Relaxed structures from a DFT study of these cases:
- trimethoxy(phenyl)silane adsorbed on methylated amorphous SiO2 (a model of SiOCH), with 2.8 Si-CH3 and 1.4 OH per nm²
- the reaction O-H* + SiPh(OMe)3 → O-SiPh(OMe)2* + MeOH (SiPh(OMe)3 = trimethoxy(phenyl)silane) on methylated amorphous SiO2 (a model of SiOCH), with 2.8 Si-CH3 and 1.4 OH per nm²

They can include metastable forms and reference structures, such as a clean host or a free molecule. Learned potentials proposed many of the starting structures, and made any amorphous part.

A slab (C4H20O56Si29), relaxed in r2SCAN+rVV10 with the first 34 atoms held:
109
Lattice="12.0481 0 0 -0.1842 12.0409 0 0 0 35" pbc="T T F"
H 6.495 8.504 6
H 1.397 2.37 6.221
H 5.891 4.253 6.189
H 11.44 11.547 6.236
O 0.269 11.59 6.618
O 0.771 2.226 6.933
O 8.161 3.645 7.092
H 10.634 4.226 7.212
Si 6.606 3.958 7.436
Si 6.571 8.685 7.449
Si 0.771 0.764 7.654
O 7.192 10.182 7.744
H 2.94 4.14 7.884
Si 9.444 3.98 8.027
O 5.941 2.668 8.148
O 7.549 7.546 8.092
O 5.076 8.57 8.086
O 2.237 0.405 8.21
O 6.488 5.182 8.481
O 9.145 0.083 8.704
O 11.695 0.874 8.784
O 9.067 5.368 8.81
O 3.884 10.753 8.875
O 9.703 2.679 8.951
Si 7.654 6.183 8.968
Si 7.948 10.878 9
Si 3.326 0.06 9.346
Si 10.2 1.178 9.301
Si 4.285 9.267 9.312
O 8.806 9.659 9.647
O 2.968 8.441 9.835
O 6.863 11.426 10.101
O 5.329 9.28 10.562
O 2.308 11.819 10.685
Si 3.014 4.297 9.331
O 3.01 5.892 9.47
O 4.473 1.164 9.662
Si 5.367 2.515 9.67
O 4.383 3.744 9.99
O 1.8 3.596 10.151
O 7.307 6.465 10.516
Si 2.849 7.024 10.581
O 6.538 2.628 10.808
O 10.325 1.085 10.903
Si 9.202 9.482 11.212
O 1.408 6.793 11.292
O 11.729 3.255 11.55
O 10.68 10.031 11.476
O 4.136 7.033 11.583
Si 1.3 3.315 11.668
O 9.019 7.969 11.721
Si 7.092 11.467 11.715
Si 10.468 2.327 11.933
O 9.043 3.152 11.874
Si 4.968 8.402 11.918
Si 7.578 2.413 12.037
Si 7.674 7.093 11.953
Si 2.008 0.295 12.132
O 7.932 0.848 12.062
O 8.179 10.355 12.097
O 1.969 1.929 12.217
O 0.317 11.833 12.335
O 6.409 7.968 12.517
O 1.689 4.574 12.644
O 5.863 11.265 12.744
Si 1.159 6.121 12.755
Si 11.437 10.602 12.78
O 3.973 9.25 12.866
O 7.999 5.965 13.036
O 0.279 9.352 13.279
O 2.735 11.62 13.265
O 10.761 1.803 13.42
O 11.7 6.125 13.359
O 7.068 2.761 13.536
H 9.213 3.892 13.742
O 1.934 7.171 13.743
O 10.418 11.234 13.891
Si 3.354 10.28 13.957
Si 1.135 8.477 14.346
Si 5.962 11.25 14.41
Si 10.305 0.69 14.506
O 9.162 4.278 14.626
Si 8.499 5.773 14.577
H 7.046 9.117 14.725
H 8.273 10.375 14.712
O 8.764 1.009 14.833
O 6.214 0.734 14.925
Si 7.369 1.869 14.909
Si 11.3 6.48 14.939
O 2.258 9.505 14.88
O 4.529 10.713 14.949
O 9.71 6.808 14.954
C 7.27 10.134 15.052
H 6.222 5.491 15.431
O 0.059 7.856 15.38
C 7.103 6.059 15.732
H 6.84 7.119 15.721
H 11.414 4.17 15.779
O 11.115 0.874 15.894
H 11.998 0.509 15.968
H 0.878 5.058 16.059
C 11.836 5.132 16.068
H 7.252 10.155 16.145
C 7.232 2.775 16.495
H 6.334 3.392 16.528
H 8.101 3.392 16.704
H 7.356 5.793 16.759
H 11.532 5.349 17.094
H 7.141 2.02 17.279

A slab (C12H30O58Si30), relaxed in r2SCAN+rVV10 with the first 34 atoms held:
130
Lattice="12.0481 0 0 -0.1842 12.0409 0 0 0 35" pbc="T T F"
H 6.495 8.504 6
H 1.397 2.37 6.221
H 5.891 4.253 6.189
H 11.44 11.547 6.236
O 0.269 11.59 6.618
O 0.771 2.226 6.933
O 8.161 3.645 7.092
H 10.634 4.226 7.212
Si 6.606 3.958 7.436
Si 6.571 8.685 7.449
Si 0.771 0.764 7.654
O 7.192 10.182 7.744
H 2.94 4.14 7.884
Si 9.444 3.98 8.027
O 5.941 2.668 8.148
O 7.549 7.546 8.092
O 5.076 8.57 8.086
O 2.237 0.405 8.21
O 6.488 5.182 8.481
O 9.145 0.083 8.704
O 11.695 0.874 8.784
O 9.067 5.368 8.81
O 3.884 10.753 8.875
O 9.703 2.679 8.951
Si 7.654 6.183 8.968
Si 7.948 10.878 9
Si 3.326 0.06 9.346
Si 10.2 1.178 9.301
Si 4.285 9.267 9.312
O 8.806 9.659 9.647
O 2.968 8.441 9.835
O 6.863 11.426 10.101
O 5.329 9.28 10.562
O 2.308 11.819 10.685
Si 3.015 4.298 9.33
O 3.013 5.892 9.467
O 4.473 1.164 9.661
Si 5.366 2.515 9.669
O 4.384 3.746 9.99
O 1.802 3.595 10.147
O 7.309 6.461 10.518
Si 2.849 7.023 10.579
O 6.534 2.627 10.81
O 10.323 1.087 10.903
Si 9.202 9.482 11.214
O 1.404 6.791 11.283
O 11.725 3.262 11.533
O 10.68 10.026 11.488
O 4.134 7.032 11.582
Si 1.297 3.312 11.663
O 9.019 7.968 11.719
Si 7.092 11.469 11.714
Si 10.464 2.338 11.92
O 9.037 3.159 11.864
Si 4.969 8.4 11.918
Si 7.577 2.413 12.036
Si 7.676 7.091 11.953
Si 2.004 0.291 12.134
O 7.935 0.848 12.06
O 8.174 10.352 12.097
O 1.962 1.926 12.212
O 0.314 11.828 12.334
O 6.409 7.963 12.516
O 1.682 4.572 12.638
Si 1.153 6.119 12.745
O 5.861 11.274 12.743
Si 11.435 10.603 12.794
O 3.983 9.249 12.872
O 8.006 5.969 13.042
O 11.692 6.13 13.346
O 0.267 9.352 13.306
O 2.736 11.608 13.256
O 10.756 1.824 13.409
O 7.073 2.756 13.539
H 9.208 3.889 13.74
O 1.929 7.163 13.735
O 10.4 11.243 13.888
Si 3.35 10.277 13.959
Si 1.137 8.467 14.351
Si 5.957 11.253 14.407
Si 10.319 0.707 14.49
O 9.164 4.273 14.626
Si 8.505 5.77 14.581
H 7.043 9.115 14.713
H 8.264 10.379 14.697
O 8.77 0.999 14.828
O 6.22 0.731 14.935
Si 7.379 1.862 14.908
Si 11.308 6.459 14.935
O 2.276 9.476 14.883
O 9.719 6.799 14.97
C 7.265 10.131 15.043
O 4.525 10.718 14.952
H 6.232 5.471 15.438
O 0.072 7.831 15.392
H 11.475 4.125 15.685
C 7.105 6.052 15.736
H 6.828 7.109 15.713
O 11.206 0.911 15.802
H 0.898 5.045 16.043
C 11.854 5.087 16.027
H 7.249 10.15 16.136
C 7.25 2.763 16.501
H 6.344 3.369 16.546
H 9.898 10.322 16.618
O 1.185 11.911 16.615
H 8.113 3.39 16.707
H 7.361 5.799 16.766
H 3.092 11.294 17.022
Si 12.009 0.492 17.149
H 11.524 5.236 17.058
H 11.44 9.622 17.141
H 7.175 2.001 17.281
H 2.221 2.344 17.525
C 10.573 10.198 17.471
C 2.119 11.313 17.512
H 1.822 10.287 17.743
O 10.959 11.458 18.014
C 0.219 1.97 18.225
C 1.424 2.681 18.181
H 10.052 9.64 18.249
H 2.197 11.879 18.445
H 2.553 4.354 18.915
C 1.614 3.816 18.96
H 10.315 1.894 19.131
C 11.254 2.435 19.073
C 11.437 3.574 19.846
C 0.595 4.264 19.792
H 0.74 5.151 20.398
H 10.642 3.922 20.496

A slab (C12H30O58Si30), relaxed in r2SCAN+rVV10 with the first 34 atoms held:
130
Lattice="12.0481 0 0 -0.1842 12.0409 0 0 0 35" pbc="T T F"
H 6.495 8.504 6
H 1.397 2.37 6.221
H 5.891 4.253 6.189
H 11.44 11.547 6.236
O 0.269 11.59 6.618
O 0.771 2.226 6.933
O 8.161 3.645 7.092
H 10.634 4.226 7.212
Si 6.606 3.958 7.436
Si 6.571 8.685 7.449
Si 0.771 0.764 7.654
O 7.192 10.182 7.744
H 2.94 4.14 7.884
Si 9.444 3.98 8.027
O 5.941 2.668 8.148
O 7.549 7.546 8.092
O 5.076 8.57 8.086
O 2.237 0.405 8.21
O 6.488 5.182 8.481
O 9.145 0.083 8.704
O 11.695 0.874 8.784
O 9.067 5.368 8.81
O 3.884 10.753 8.875
O 9.703 2.679 8.951
Si 7.654 6.183 8.968
Si 7.948 10.878 9
Si 3.326 0.06 9.346
Si 10.2 1.178 9.301
Si 4.285 9.267 9.312
O 8.806 9.659 9.647
O 2.968 8.441 9.835
O 6.863 11.426 10.101
O 5.329 9.28 10.562
O 2.308 11.819 10.685
Si 3.014 4.298 9.331
O 3.008 5.892 9.472
O 4.472 1.165 9.662
Si 5.365 2.515 9.669
O 4.383 3.747 9.99
O 1.804 3.592 10.15
O 7.305 6.464 10.515
Si 2.846 7.024 10.583
O 6.533 2.628 10.81
O 10.324 1.089 10.903
Si 9.2 9.485 11.215
O 1.404 6.792 11.292
O 11.727 3.261 11.537
O 10.674 10.035 11.494
O 4.133 7.033 11.585
Si 1.298 3.315 11.666
O 9.019 7.97 11.718
Si 7.09 11.471 11.715
Si 10.464 2.338 11.923
O 9.037 3.16 11.867
Si 4.97 8.4 11.917
Si 7.576 2.415 12.036
Si 7.675 7.092 11.95
Si 2.001 0.29 12.13
O 7.935 0.85 12.06
O 8.168 10.351 12.098
O 1.967 1.927 12.216
O 0.31 11.835 12.338
O 6.409 7.963 12.517
O 1.687 4.573 12.64
O 5.859 11.281 12.745
Si 1.153 6.119 12.756
Si 11.43 10.61 12.802
O 3.986 9.256 12.865
O 8.003 5.962 13.03
O 0.27 9.36 13.302
O 2.73 11.613 13.261
O 10.755 1.826 13.413
O 11.693 6.121 13.358
O 7.064 2.761 13.537
H 9.218 3.89 13.736
O 1.925 7.168 13.742
O 10.402 11.253 13.897
Si 3.353 10.277 13.956
Si 1.13 8.475 14.356
Si 5.956 11.26 14.411
Si 10.313 0.713 14.498
O 9.158 4.271 14.622
Si 8.501 5.768 14.571
H 7.048 9.126 14.708
H 8.267 10.391 14.728
O 8.763 1.009 14.829
H 3.864 3.293 14.788
O 6.212 0.74 14.934
H 2.176 1.519 14.939
Si 7.372 1.871 14.91
Si 11.299 6.471 14.942
O 2.282 9.475 14.876
O 9.707 6.803 14.957
O 4.522 10.725 14.952
C 7.261 10.139 15.052
H 6.229 5.447 15.4
O 0.062 7.842 15.392
C 3.282 3.182 15.697
C 7.089 6.04 15.715
H 6.8 7.092 15.691
O 11.176 0.933 15.823
C 2.32 2.183 15.785
H 11.379 4.161 15.777
H 0.864 5.008 16.032
C 11.824 5.114 16.059
H 7.228 10.144 16.144
C 7.245 2.769 16.503
H 6.331 3.361 16.559
H 8.104 3.403 16.704
H 4.225 4.829 16.71
H 7.334 5.783 16.746
O 0.636 11.262 16.718
C 3.487 4.037 16.775
C 1.542 2.026 16.939
Si 0.236 0.721 16.987
H 11.547 5.334 17.093
H 7.179 2.006 17.282
H 2.621 11.032 17.288
H 1.569 9.621 17.503
C 1.622 10.705 17.585
C 2.739 3.882 17.938
C 1.772 2.888 18.017
H 9.568 0.354 18.138
O 11.567 0.837 18.446
H 1.442 10.993 18.626
H 10.422 11.037 18.631
C 10.417 0.065 18.767
H 2.901 4.548 18.778
H 1.179 2.783 18.918
H 10.164 0.251 19.81
